Relaxed point defects in Rb2PAs2 (Fmmm)

Each is one defect in a periodic cell, named by the atoms that it adds and removes. Nearby atoms may have rearranged, and its site needn't be the most stable one. Unless it was free, the lattice is the bulk crystal's, which may come from another functional.

One Rb vacancy (As20P10Rb19, charge -1), relaxed in r2SCAN+rVV10:
49
Lattice="-8.9144 4.9831 7.5368 -8.9144 4.9831 -7.5368 -4.4572 -9.9662 7.5368" pbc="T T T"
Rb -11.206 2.466 -3.754
Rb -6.668 2.504 -3.767
P -8.928 4.777 -2.31
As -6.427 0.006 -1.175
As -11.415 0.056 -1.19
As -10.886 4.996 -1.185
Rb -13.395 2.684 -0.071
Rb -13.342 7.281 -0.073
Rb -13.344 -2.663 0.058
Rb -8.938 -2.321 0.058
Rb -8.93 2.277 0.072
As -10.843 -4.93 1.207
As -11.437 -0.057 1.212
As -15.375 -0.018 1.153
As -6.425 -0.015 1.224
As -2.484 0 1.223
As -10.893 4.913 1.22
As -15.839 5.05 1.218
P -8.866 -5.159 2.286
P -13.416 0.17 2.288
P -17.829 4.873 2.325
P -4.454 0.006 2.361
Rb -15.257 -2.502 3.754
Rb -7.028 -2.489 3.753
Rb -15.609 2.507 3.756
Rb -11.158 2.475 3.771
Rb -6.616 2.518 3.778
P -4.459 -5.098 5.187
P -17.817 0.112 5.186
P -8.893 0.209 5.227
P -13.37 4.973 5.222
As -11.412 -4.951 6.314
As -6.454 -4.927 6.283
As -19.778 -0.056 6.342
As -15.824 -0.057 6.285
As -10.866 -0.032 6.315
As -6.935 -0.013 6.35
As -11.397 4.987 6.36
Rb -8.949 -2.654 7.448
Rb -8.908 -7.291 7.545
Rb -13.327 -2.332 7.452
Rb -13.371 2.305 7.544
Rb -8.891 2.704 7.605
As -11.404 -5.069 8.717
As -15.821 0.017 8.691
As -10.878 0.082 8.717
P -13.364 -4.876 9.868
Rb -15.584 -2.508 11.292
Rb -11.138 -2.493 11.29

One As vacancy (As19P10Rb20, charge +1, atomic moments summing to 0.9 μB), relaxed in r2SCAN+rVV10:
49
Lattice="-8.9144 4.9831 7.5368 -8.9144 4.9831 -7.5368 -4.4572 -9.9662 7.5368" pbc="T T T"
Rb -11.232 2.43 -3.787
Rb -6.704 2.502 -3.738
As -10.495 4.915 -1.269
As -11.456 -0.017 -1.198
As -6.418 0.004 -1.188
Rb -13.416 -2.678 0.01
Rb -8.959 -2.306 0.001
Rb -13.356 2.687 -0.002
Rb -13.374 7.287 0.004
Rb -8.967 2.063 0.053
As -10.798 5.068 1.117
As -10.943 -5.009 1.211
As -15.389 -0.005 1.21
As -11.462 -0.045 1.207
As -6.42 0.006 1.212
As -2.472 -0.001 1.22
As -15.843 4.988 1.207
P -4.449 -0.011 2.346
P -17.82 4.992 2.337
P -8.976 -4.964 2.351
P -13.423 0.023 2.354
Rb -11.156 2.511 3.747
Rb -15.641 -2.483 3.796
Rb -11.136 -2.485 3.781
Rb -6.705 -2.486 3.76
Rb -15.614 2.506 3.791
Rb -6.7 2.505 3.752
P -4.515 -5.028 5.209
P -17.89 -0.03 5.214
P -8.895 -0.001 5.199
P -13.36 5.016 5.216
P -12.698 -4.951 5.921
As -6.483 -4.951 6.348
As -15.918 0.036 6.346
As -10.87 0.001 6.332
As -6.927 0.014 6.344
As -19.86 0.009 6.351
As -11.391 4.967 6.355
Rb -8.897 -2.651 7.542
Rb -13.382 2.31 7.531
Rb -8.926 2.667 7.536
Rb -8.903 -7.303 7.552
Rb -13.428 -2.065 7.588
As -11.602 -4.964 7.941
As -10.875 -0.011 8.735
As -15.923 0.009 8.751
P -13.191 -5.07 9.587
Rb -15.627 -2.49 11.309
Rb -11.163 -2.536 11.273

One As vacancy (As19P10Rb20, charge +3), relaxed in r2SCAN+rVV10:
49
Lattice="-8.9144 4.9831 7.5368 -8.9144 4.9831 -7.5368 -4.4572 -9.9662 7.5368" pbc="T T T"
Rb -11.245 2.428 -3.829
Rb -6.69 2.463 -3.762
As -6.391 0.03 -1.191
As -11.464 0.052 -1.185
As -10.513 4.964 -1.209
Rb -13.401 -2.668 -0.003
Rb -8.948 -2.298 0.008
Rb -13.389 2.712 0.01
Rb -13.413 7.273 0.01
Rb -8.962 2.002 0.073
As -10.953 -4.994 1.204
As -15.382 0.026 1.199
As -11.476 0.017 1.207
As -6.384 0.032 1.218
As -2.46 -0.007 1.214
As -15.857 4.972 1.203
As -10.733 4.995 1.159
P -4.424 0.012 2.344
P -17.814 4.971 2.348
P -8.996 -5.019 2.351
P -13.433 0.026 2.356
Rb -11.121 -2.47 3.731
Rb -6.712 -2.485 3.74
Rb -15.661 -2.444 3.752
Rb -11.225 2.439 3.83
Rb -15.625 2.499 3.824
Rb -6.684 2.477 3.772
P -4.508 -4.968 5.208
P -17.904 -0.021 5.217
P -8.906 -0.021 5.202
P -13.345 5.008 5.212
P -12.78 -4.986 5.893
As -10.865 -0.053 6.345
As -19.867 -0.018 6.35
As -15.936 -0.028 6.35
As -6.945 -0.006 6.345
As -11.384 4.967 6.339
As -6.471 -4.937 6.352
Rb -8.858 -7.305 7.542
Rb -8.881 -2.671 7.544
Rb -13.392 2.299 7.541
Rb -8.934 2.661 7.539
Rb -13.437 -2.006 7.596
As -11.612 -4.988 7.815
As -10.859 -0.052 8.743
As -15.949 -0.006 8.751
P -13.099 -4.986 9.507
Rb -15.648 -2.448 11.34
Rb -11.111 -2.464 11.361

One As vacancy (As19P10Rb20, charge -1), relaxed in r2SCAN+rVV10:
49
Lattice="-8.9144 4.9831 7.5368 -8.9144 4.9831 -7.5368 -4.4572 -9.9662 7.5368" pbc="T T T"
Rb -11.203 2.516 -3.793
Rb -6.833 2.597 -3.754
P -9.119 4.99 -2.64
As -10.932 4.985 -1.303
As -11.374 0.029 -1.183
As -6.477 0.038 -1.224
Rb -8.767 2.538 -0.154
Rb -13.364 -2.675 0.028
Rb -8.895 -2.324 0.047
Rb -13.339 2.711 0.023
Rb -13.337 7.25 0.056
As -10.756 4.978 1.136
As -10.867 -5 1.212
As -15.321 0.007 1.222
As -11.352 0.018 1.214
As -6.468 0.019 1.181
As -2.518 0.021 1.151
As -15.89 4.98 1.225
P -13.335 0.038 2.341
P -4.488 -0.025 2.294
P -17.88 4.998 2.328
P -8.898 -4.999 2.37
Rb -11.077 2.537 3.735
Rb -11.281 -2.596 3.785
Rb -15.67 -2.502 3.756
Rb -6.672 -2.483 3.78
Rb -15.618 2.482 3.79
Rb -6.656 2.502 3.79
P -4.443 -4.998 5.231
P -8.92 -0.058 5.205
P -13.425 5.048 5.164
P -17.759 -0.005 5.265
As -10.908 -0.039 6.316
As -11.447 4.992 6.289
As -6.421 -4.967 6.357
As -19.756 -0.013 6.356
As -15.801 -0.039 6.42
As -6.96 -0.016 6.363
Rb -13.218 -2.543 7.389
Rb -13.39 2.323 7.497
Rb -8.941 2.677 7.524
Rb -8.954 -7.241 7.574
Rb -8.949 -2.721 7.614
As -10.934 -0.003 8.719
As -15.805 -0.039 8.816
As -11.224 -4.991 8.925
P -13.262 -4.99 9.876
Rb -15.541 -2.552 11.288
Rb -11.146 -2.517 11.325

One As vacancy (As19P10Rb20, charge +2, atomic moments summing to 0.5 μB), relaxed in r2SCAN+rVV10:
49
Lattice="-8.9144 4.9831 7.5368 -8.9144 4.9831 -7.5368 -4.4572 -9.9662 7.5368" pbc="T T T"
Rb -11.264 2.413 -3.818
Rb -6.682 2.471 -3.765
As -10.436 4.979 -1.294
As -11.474 0.011 -1.192
As -6.41 0.022 -1.191
Rb -13.417 -2.673 0.015
Rb -8.96 -2.304 0.008
Rb -13.373 2.687 0.011
Rb -13.386 7.293 0.011
Rb -8.985 2.014 0.055
As -10.758 4.981 1.12
As -10.954 -4.999 1.217
As -15.39 0.008 1.204
As -11.481 -0.037 1.212
As -6.41 0.04 1.213
As -2.47 -0.01 1.218
As -15.847 4.98 1.207
P -4.445 0.001 2.343
P -17.818 4.987 2.342
P -8.992 -4.973 2.358
P -13.437 0.021 2.36
Rb -6.708 -2.485 3.748
Rb -11.115 -2.469 3.758
Rb -15.681 -2.441 3.76
Rb -15.625 2.504 3.807
Rb -11.208 2.461 3.787
Rb -6.687 2.49 3.783
P -4.521 -5.015 5.207
P -17.908 -0.026 5.218
P -8.893 -0.01 5.194
P -13.354 5.009 5.214
P -12.663 -4.981 5.949
As -6.486 -4.952 6.343
As -15.939 0.024 6.347
As -10.86 -0.026 6.336
As -6.936 0.008 6.344
As -11.391 4.955 6.349
As -19.873 0.006 6.358
Rb -8.87 -7.314 7.538
Rb -8.875 -2.654 7.532
Rb -13.396 2.307 7.54
Rb -8.931 2.657 7.535
Rb -13.442 -2.02 7.59
As -11.601 -4.983 7.906
As -10.863 -0.053 8.739
As -15.944 0.012 8.756
P -13.128 -4.983 9.544
Rb -15.642 -2.473 11.312
Rb -11.117 -2.484 11.34

One P vacancy (As20P9Rb20, charge +1, atomic moments summing to 0.9 μB), relaxed in r2SCAN+rVV10:
49
Lattice="-8.9144 4.9831 7.5368 -8.9144 4.9831 -7.5368 -4.4572 -9.9662 7.5368" pbc="T T T"
Rb -11.2 2.441 -3.772
Rb -6.625 2.437 -3.76
As -10.09 4.983 -1.395
As -11.428 -0.014 -1.188
As -6.396 -0.021 -1.166
Rb -13.389 -2.674 0.009
Rb -8.931 -2.31 0.023
Rb -13.369 2.666 -0.002
Rb -13.368 7.293 0.009
Rb -8.916 2.065 0.13
As -10.787 4.983 0.912
As -10.916 -5.003 1.236
As -15.379 0.013 1.201
As -11.446 -0.013 1.214
As -6.398 -0.003 1.236
As -2.452 0.019 1.242
As -15.818 4.961 1.201
P -8.924 4.984 2.223
P -13.414 -0.006 2.349
P -17.786 4.994 2.343
P -8.946 -4.981 2.373
P -4.428 -0.008 2.369
Rb -6.687 -2.494 3.774
Rb -15.663 -2.439 3.777
Rb -11.088 -2.445 3.768
Rb -15.6 2.492 3.803
Rb -11.168 2.519 3.764
Rb -6.7 2.53 3.763
P -4.486 -4.995 5.212
P -17.86 -0.018 5.244
P -8.883 0.004 5.205
P -13.337 5.003 5.238
As -12.144 -4.987 6.162
As -6.462 -4.988 6.34
As -10.852 0.021 6.349
As -6.911 0.009 6.34
As -19.834 0.013 6.374
As -15.883 0.017 6.369
As -11.371 4.97 6.38
Rb -8.922 -7.292 7.546
Rb -8.92 -2.67 7.531
Rb -8.897 2.674 7.547
Rb -13.354 2.307 7.561
Rb -13.366 -2.067 7.665
As -11.495 -4.985 8.483
As -15.894 0 8.771
As -10.844 0.005 8.752
Rb -15.587 -2.53 11.299
Rb -11.12 -2.516 11.302

One P vacancy (As20P9Rb20, charge +3), relaxed in r2SCAN+rVV10:
49
Lattice="-8.9144 4.9831 7.5368 -8.9144 4.9831 -7.5368 -4.4572 -9.9662 7.5368" pbc="T T T"
Rb -11.225 2.428 -3.84
Rb -6.634 2.419 -3.789
As -10.049 4.962 -1.379
As -6.385 0.021 -1.168
As -11.427 0.056 -1.179
Rb -13.376 -2.677 0.001
Rb -8.921 -2.293 0.02
Rb -13.4 2.698 -0.001
Rb -13.43 7.285 0.01
Rb -8.903 1.963 0.152
As -10.746 4.994 0.893
As -10.94 -5.001 1.228
As -15.368 0.021 1.194
As -11.452 0.024 1.212
As -6.368 0.015 1.235
As -2.434 0.017 1.225
As -15.831 4.951 1.192
P -8.936 4.989 2.199
P -13.416 0.032 2.349
P -17.786 4.955 2.341
P -8.968 -5.008 2.353
P -4.401 0.023 2.356
Rb -6.685 -2.497 3.747
Rb -11.067 -2.434 3.701
Rb -15.654 -2.426 3.754
Rb -15.603 2.493 3.832
Rb -11.211 2.462 3.842
Rb -6.655 2.47 3.809
P -4.477 -4.971 5.218
P -17.873 -0.025 5.235
P -8.893 -0.018 5.206
P -13.332 5.01 5.236
As -12.143 -4.981 6.209
As -6.451 -4.952 6.347
As -6.925 -0.03 6.343
As -19.833 0.001 6.365
As -15.904 -0.019 6.366
As -10.854 -0.048 6.353
As -11.369 4.987 6.364
Rb -8.864 -7.282 7.547
Rb -8.89 -2.702 7.531
Rb -8.909 2.676 7.538
Rb -13.365 2.29 7.553
Rb -13.382 -1.967 7.666
As -11.534 -4.984 8.502
As -10.838 -0.035 8.745
As -15.917 -0.021 8.77
Rb -15.629 -2.467 11.341
Rb -11.076 -2.458 11.383

One P vacancy (As20P9Rb20, charge -1), relaxed in r2SCAN+rVV10:
49
Lattice="-8.9144 4.9831 7.5368 -8.9144 4.9831 -7.5368 -4.4572 -9.9662 7.5368" pbc="T T T"
Rb -11.253 2.515 -3.698
Rb -6.557 2.531 -3.722
As -11.178 4.992 -1.267
As -11.362 -0.025 -1.172
As -6.424 -0.017 -1.208
Rb -8.91 2.499 -0.276
Rb -13.362 -2.672 0.037
Rb -8.902 -2.302 0.018
Rb -13.404 7.291 0.027
Rb -13.396 2.667 0.058
As -10.954 4.978 1.1
As -10.867 -4.958 1.233
As -15.319 -0.036 1.239
As -11.358 0.005 1.229
As -6.464 0.032 1.185
As -2.498 -0.023 1.235
As -15.88 5.012 1.239
P -8.912 4.98 2.128
P -8.875 -4.967 2.339
P -4.497 -0.024 2.33
P -13.339 -0.057 2.367
P -17.861 5.041 2.367
Rb -11.107 2.536 3.729
Rb -15.73 -2.536 3.816
Rb -11.034 -2.513 3.839
Rb -6.686 -2.494 3.825
Rb -15.598 2.492 3.759
Rb -6.722 2.544 3.753
P -4.424 -5.019 5.24
P -17.849 0.03 5.238
P -8.944 0.031 5.236
P -13.348 4.956 5.225
As -11.103 -4.988 6.269
As -15.851 0.011 6.329
As -6.407 -5.011 6.365
As -19.824 0.025 6.368
As -10.919 0.03 6.364
As -6.964 0.031 6.365
As -11.381 4.953 6.37
Rb -13.375 -2.499 7.263
Rb -8.879 -7.294 7.563
Rb -8.888 -2.67 7.592
Rb -13.381 2.301 7.554
Rb -8.924 2.672 7.576
As -11.328 -4.981 8.637
As -15.827 -0.032 8.722
As -10.927 -0.012 8.765
Rb -15.562 -2.542 11.289
Rb -11.177 -2.539 11.267

One P vacancy (As20P9Rb20, charge +2, atomic moments summing to 0.5 μB), loosely relaxed in r2SCAN+rVV10:
49
Lattice="-8.9144 4.9831 7.5368 -8.9144 4.9831 -7.5368 -4.4572 -9.9662 7.5368" pbc="T T T"
Rb -11.227 2.423 -3.797
Rb -6.617 2.422 -3.774
As -10.1 4.98 -1.409
As -11.443 0.009 -1.183
As -6.385 -0.013 -1.169
Rb -13.388 -2.673 0.018
Rb -8.925 -2.304 0.038
Rb -13.396 2.672 0.004
Rb -13.408 7.297 0.013
Rb -8.919 2.003 0.079
As -10.758 4.996 0.895
As -10.926 -4.996 1.239
As -15.381 0.014 1.209
As -11.456 0.013 1.22
As -6.38 0.025 1.236
As -2.445 0.012 1.241
As -15.818 4.96 1.206
P -8.926 4.984 2.139
P -8.955 -4.986 2.371
P -13.42 0.003 2.355
P -4.418 -0.002 2.371
P -17.78 4.984 2.35
Rb -11.059 -2.426 3.74
Rb -6.685 -2.496 3.762
Rb -15.67 -2.427 3.764
Rb -15.6 2.492 3.814
Rb -11.219 2.462 3.818
Rb -6.655 2.488 3.804
P -4.494 -4.993 5.214
P -17.873 -0.018 5.243
P -8.874 0.003 5.208
P -13.326 5.003 5.24
As -12.144 -4.985 6.161
As -6.463 -4.976 6.348
As -6.909 -0.004 6.345
As -19.839 0.024 6.374
As -15.898 0.009 6.366
As -10.838 -0.002 6.352
As -11.363 4.959 6.377
Rb -8.892 -2.676 7.538
Rb -8.883 -7.296 7.551
Rb -13.364 -2.005 7.609
Rb -13.361 2.301 7.573
Rb -8.896 2.673 7.554
As -11.521 -4.994 8.476
As -15.907 -0.028 8.771
As -10.83 -0.021 8.755
Rb -15.627 -2.483 11.341
Rb -11.07 -2.463 11.356

One interstitial Rb atom (As20P10Rb21, charge +1), relaxed in r2SCAN+rVV10:
51
Lattice="-8.9144 4.9831 7.5368 -8.9144 4.9831 -7.5368 -4.4572 -9.9662 7.5368" pbc="T T T"
Rb -6.724 2.488 -3.696
Rb -11.149 2.571 -3.685
P -8.935 4.963 -2.301
As -11.429 -0.017 -1.168
As -10.909 5.065 -1.17
As -6.477 -0.192 -1.134
Rb -8.908 2.335 -0.062
Rb -13.442 -2.679 -0.02
Rb -13.399 2.739 0.094
Rb -13.401 7.29 0.102
Rb -8.982 -2.291 0.159
As -15.402 0.106 1.228
As -11.429 0.097 1.229
As -2.539 0.106 1.215
As -10.877 4.983 1.222
As -10.959 -5.019 1.281
As -6.477 0.123 1.258
As -15.916 4.982 1.257
P -13.417 -0.188 2.291
P -17.912 5.217 2.326
P -8.995 -4.937 2.42
P -4.495 0.057 2.382
Rb -16.43 2.585 3.723
Rb -10.424 2.559 3.655
Rb -15.64 -2.456 3.812
Rb -11.183 -2.465 3.783
Rb -6.556 2.577 3.823
Rb -6.765 -2.445 3.873
Rb -13.426 1.749 4.925
P -13.454 5.099 5.248
P -4.495 -4.806 5.263
P -8.906 -0.079 5.259
P -17.886 -0.047 5.327
As -11.401 -4.893 6.328
As -6.478 -5.007 6.363
As -19.867 0.084 6.428
As -10.885 0.093 6.366
As -6.958 0.128 6.405
As -11.497 4.769 6.361
As -15.916 0.056 6.458
Rb -8.947 -7.261 7.509
Rb -8.943 -2.654 7.517
Rb -13.404 -2.274 7.521
Rb -8.96 2.74 7.595
Rb -13.44 2.264 8.19
As -11.363 -4.999 8.724
As -10.947 -0.076 8.756
As -15.926 -0.057 8.854
P -13.333 -4.793 9.833
Rb -11.358 -2.44 11.349
Rb -15.663 -2.523 11.366

One interstitial As atom (As21P10Rb20, charge +1), loosely relaxed in r2SCAN+rVV10:
51
Lattice="-8.9144 4.9831 7.5368 -8.9144 4.9831 -7.5368 -4.4572 -9.9662 7.5368" pbc="T T T"
Rb -11.203 2.431 -3.795
Rb -6.791 2.412 -3.817
P -8.949 4.947 -2.455
As -10.915 5.035 -1.312
As -11.33 -0.124 -1.247
As -6.303 -0.118 -1.214
Rb -8.959 2.309 -0.201
Rb -13.382 2.613 -0.13
Rb -13.408 7.206 -0.079
Rb -13.252 -2.71 0.03
Rb -8.887 -2.344 0.105
As -2.394 -0.002 1.102
As -11.332 0.06 1.142
As -10.909 4.881 1.085
As -10.933 -4.988 1.212
As -15.282 0.008 1.172
As -6.383 0.351 1.191
As -15.896 4.885 1.221
P -4.276 0.853 2.103
P -8.939 4.928 2.217
P -8.981 -5.321 2.31
P -13.299 -0.053 2.281
P -17.863 4.921 2.371
As -5.417 -0.845 3.061
Rb -11.245 -2.469 3.732
Rb -15.592 2.412 3.743
Rb -11.073 2.403 3.693
Rb -15.44 -2.306 3.827
Rb -6.764 2.553 3.858
Rb -7.423 -3.034 4.16
P -4.383 -5.032 5.155
P -8.95 -0.066 5.213
P -17.82 0.127 5.245
P -13.255 4.904 5.212
As -11.443 -4.929 6.232
As -6.294 -5.256 6.343
As -6.97 -0.099 6.349
As -10.92 -0.001 6.349
As -11.331 4.971 6.26
As -19.792 -0.074 6.353
As -15.875 -0.052 6.403
Rb -8.922 -7.076 7.152
Rb -13.384 -2.334 7.516
Rb -8.956 -2.718 7.63
Rb -8.878 2.581 7.557
Rb -13.386 2.24 7.734
As -11.424 -5.111 8.632
As -10.905 -0.054 8.751
As -15.901 -0.013 8.795
Rb -15.447 -2.562 11.163
Rb -11.15 -2.595 11.266

One interstitial As atom (As21P10Rb20, charge +3), relaxed in r2SCAN+rVV10:
51
Lattice="-8.9144 4.9831 7.5368 -8.9144 4.9831 -7.5368 -4.4572 -9.9662 7.5368" pbc="T T T"
Rb -11.241 2.387 -3.736
Rb -6.812 2.534 -3.74
P -8.957 4.944 -2.31
As -6.39 -0.3 -1.222
As -10.911 5.022 -1.164
As -11.444 0.071 -1.067
Rb -8.995 2.337 -0.069
Rb -9.141 -2.251 0.043
Rb -13.398 -2.674 0.135
Rb -13.387 2.711 0.19
Rb -13.333 7.251 0.206
As -5.835 -2.173 0.776
As -2.619 -0.028 1.177
As -6.596 0.156 1.228
As -10.854 5.023 1.227
As -10.903 -4.971 1.295
As -11.433 -0.006 1.329
As -15.898 5.094 1.334
As -15.364 -0.089 1.354
P -4.568 -0.516 2.17
P -17.953 4.986 2.318
P -8.9 -4.932 2.423
P -13.392 0.096 2.488
Rb -16.055 2.44 3.613
Rb -10.58 2.499 3.604
Rb -11.143 -2.51 3.806
Rb -15.558 -2.512 3.859
Rb -6.524 2.52 3.851
Rb -6.76 -2.549 4.099
P -8.684 0.097 5.238
P -13.413 5.122 5.216
P -17.93 0.052 5.342
P -4.493 -5.06 5.363
Rb -13.21 1.72 5.606
As -11.416 -4.965 6.331
As -10.688 -0.164 6.25
As -11.477 5.023 6.341
As -15.927 -0.052 6.428
As -6.445 -4.977 6.5
As -19.846 -0.109 6.478
As -6.803 0.054 6.482
Rb -8.919 -7.155 7.499
Rb -13.343 -2.276 7.518
Rb -8.877 -2.705 7.595
Rb -8.979 2.678 7.571
As -10.936 0.045 8.62
As -11.368 -5.078 8.726
As -15.862 0.258 8.824
P -13.312 -4.861 9.864
Rb -15.535 -2.398 11.328
Rb -11.265 -2.425 11.316

One interstitial As atom (As21P10Rb20, charge -1), relaxed in r2SCAN+rVV10:
51
Lattice="-8.9144 4.9831 7.5368 -8.9144 4.9831 -7.5368 -4.4572 -9.9662 7.5368" pbc="T T T"
Rb -11.214 2.496 -3.71
Rb -6.816 2.465 -3.718
P -8.99 4.919 -2.239
As -11.418 0.031 -1.172
As -6.454 0.058 -1.171
As -10.979 5.003 -1.144
Rb -8.947 -2.231 -0.204
Rb -13.369 -2.673 0.062
Rb -8.975 2.312 0.083
Rb -13.403 2.657 0.063
Rb -13.421 7.293 0.073
As -10.943 -5.081 1.161
As -2.523 -0.052 1.249
As -11.366 -0.017 1.244
As -6.478 -0.046 1.228
As -15.291 -0.029 1.328
As -11.007 4.942 1.269
As -15.902 4.963 1.251
P -8.961 -4.434 2.134
P -13.306 0.028 2.434
P -4.506 0.123 2.352
P -17.883 4.922 2.375
P -9.057 4.999 2.445
Rb -15.59 -2.521 3.801
Rb -11.24 -2.464 3.84
Rb -6.689 -2.461 3.835
Rb -15.615 2.491 3.78
Rb -11.169 2.477 3.827
Rb -6.752 2.47 3.802
As -8.984 -5.033 4.272
P -17.861 -0.076 5.21
P -4.495 -5.002 5.278
P -8.967 0.069 5.283
P -13.388 4.837 5.274
As -15.874 0.044 6.292
As -19.855 0.052 6.282
As -10.95 0 6.394
As -6.984 0.006 6.393
As -11.414 5.012 6.389
As -11.484 -4.978 6.461
As -6.449 -4.981 6.457
Rb -8.949 -7.245 7.476
Rb -8.964 -2.733 7.466
Rb -13.43 -2.34 7.598
Rb -13.436 2.283 7.614
Rb -8.967 2.667 7.607
As -15.887 -0.107 8.707
As -10.947 -0.01 8.79
As -11.531 -5.025 8.872
Rb -11.229 -2.484 11.312
Rb -15.615 -2.513 11.372

One interstitial As atom (As21P10Rb20, charge -3), loosely relaxed in r2SCAN+rVV10:
51
Lattice="-8.9144 4.9831 7.5368 -8.9144 4.9831 -7.5368 -4.4572 -9.9662 7.5368" pbc="T T T"
Rb -11.203 2.536 -3.717
Rb -6.675 2.552 -3.743
As -6.417 -0.003 -1.401
As -11.43 -0.013 -1.312
As -10.875 5.064 -1.228
Rb -8.922 -2.381 -0.227
Rb -8.904 2.364 -0.225
Rb -13.401 -2.628 -0.045
Rb -13.394 2.595 0.015
Rb -13.385 7.248 0.012
As -6.432 -0.046 1.128
As -10.885 -4.971 1.155
As -15.443 -0.041 1.227
As -11.393 0.002 1.171
As -10.872 4.948 1.193
As -2.403 0.003 1.27
As -15.83 4.967 1.428
As -8.778 -0.009 2.105
P -8.932 -5.065 2.313
P -13.474 -0.034 2.348
P -4.35 0.008 2.414
P -17.841 4.968 2.538
Rb -15.587 -2.501 3.731
Rb -11.017 -2.39 3.726
Rb -6.744 2.367 3.737
Rb -6.766 -2.444 3.771
Rb -15.541 2.402 3.803
Rb -11.001 2.419 3.765
P -4.516 -4.976 5.126
P -13.329 4.936 5.059
P -13.361 -4.921 5.151
P -17.837 -0.088 5.168
P -8.938 -0.016 5.423
As -6.502 -4.996 6.307
As -11.388 -4.864 6.292
As -19.827 -0.131 6.278
As -15.856 -0.104 6.312
As -11.375 4.977 6.314
As -10.906 -0.009 6.557
As -6.964 -0.018 6.554
Rb -8.909 -7.397 7.489
Rb -13.36 2.387 7.532
Rb -13.366 -2.3 7.557
Rb -8.915 -2.654 7.685
Rb -8.938 2.635 7.677
As -11.388 -5.028 8.71
As -15.876 0.001 8.725
As -10.94 -0.013 8.966
P -13.35 -4.919 9.847
Rb -11.172 -2.559 11.349
Rb -15.608 -2.511 11.32

One interstitial As atom (As21P10Rb20, charge +2, atomic moments summing to 0.5 μB), loosely relaxed in r2SCAN+rVV10:
51
Lattice="-8.9144 4.9831 7.5368 -8.9144 4.9831 -7.5368 -4.4572 -9.9662 7.5368" pbc="T T T"
Rb -11.238 2.415 -3.763
Rb -6.803 2.507 -3.755
P -8.954 4.937 -2.306
As -10.919 5.045 -1.171
As -6.35 -0.272 -1.145
As -11.421 0.068 -1.079
Rb -9.021 2.345 -0.072
Rb -13.39 -2.667 0.111
Rb -9.108 -2.297 0.069
Rb -13.393 7.244 0.126
Rb -13.368 2.711 0.175
As -5.863 -1.915 0.863
As -2.533 0.046 1.143
As -10.874 5.005 1.225
As -10.95 -4.981 1.288
As -11.414 -0.036 1.32
As -6.532 0.451 1.269
As -15.899 5.073 1.316
As -15.339 -0.063 1.353
P -4.498 -0.361 2.141
P -17.937 4.935 2.329
P -8.937 -5.044 2.375
P -13.367 0.115 2.49
Rb -10.664 2.467 3.617
Rb -15.964 2.459 3.66
Rb -15.577 -2.507 3.836
Rb -11.14 -2.538 3.797
Rb -6.614 2.566 3.933
Rb -6.799 -2.578 4.031
P -8.728 0.059 5.24
P -13.413 5.095 5.198
P -17.955 0.068 5.299
P -4.472 -5.057 5.35
Rb -13.199 1.719 5.85
As -11.413 -4.983 6.33
As -10.707 -0.247 6.283
As -11.428 4.964 6.283
As -15.962 -0.086 6.39
As -19.893 -0.046 6.446
As -6.418 -4.937 6.494
As -6.828 -0.041 6.464
Rb -8.851 -7.155 7.44
Rb -13.357 -2.296 7.543
Rb -8.881 -2.733 7.636
Rb -8.965 2.647 7.576
As -10.942 0.046 8.65
As -11.375 -5.116 8.726
As -15.903 0.12 8.777
P -13.33 -4.895 9.857
Rb -15.539 -2.425 11.323
Rb -11.25 -2.447 11.317

One interstitial As atom (As21P10Rb20, charge -2, atomic moments summing to 0.5 μB), loosely relaxed in r2SCAN+rVV10:
51
Lattice="-8.9144 4.9831 7.5368 -8.9144 4.9831 -7.5368 -4.4572 -9.9662 7.5368" pbc="T T T"
Rb -6.701 2.426 -3.773
Rb -11.173 2.46 -3.772
P -8.926 4.882 -2.361
As -6.34 -0.068 -1.325
As -11.49 -0.014 -1.294
As -10.898 4.978 -1.229
Rb -13.381 -2.676 -0.051
Rb -13.423 7.237 -0.074
Rb -13.437 2.633 -0.017
Rb -8.895 -2.28 0.093
Rb -8.93 2.236 0.104
As -11.453 -0.019 1.134
As -6.394 -0.014 1.108
As -10.86 -4.918 1.202
As -15.403 -0.062 1.184
As -2.486 0.057 1.203
As -10.898 4.967 1.171
As -15.852 5.121 1.229
P -8.892 -5.184 2.299
P -4.453 -0.056 2.323
P -13.425 -0.037 2.301
P -17.831 4.706 2.337
As -8.866 -0.062 3.261
Rb -6.613 -2.564 3.728
Rb -15.62 -2.511 3.749
Rb -15.566 2.485 3.708
Rb -11.164 2.495 3.746
Rb -11.185 -2.541 3.761
Rb -6.628 2.521 3.762
P -4.542 -5.05 5.105
P -13.267 5.015 5.11
P -17.83 0.139 5.195
P -8.896 0.656 5.412
As -11.412 -5.033 6.309
As -6.48 -5.036 6.303
As -10.879 -0.189 6.318
As -6.93 -0.207 6.323
As -15.86 -0.077 6.31
As -19.79 -0.044 6.337
As -11.338 4.959 6.318
Rb -8.923 -7.34 7.479
Rb -8.914 -2.686 7.502
Rb -13.333 -2.305 7.496
Rb -13.31 2.3 7.468
Rb -8.91 2.771 7.785
As -11.41 -5.012 8.707
As -15.839 0.002 8.71
As -10.888 0.158 8.76
P -13.381 -4.907 9.835
Rb -15.587 -2.525 11.271
Rb -11.151 -2.474 11.257
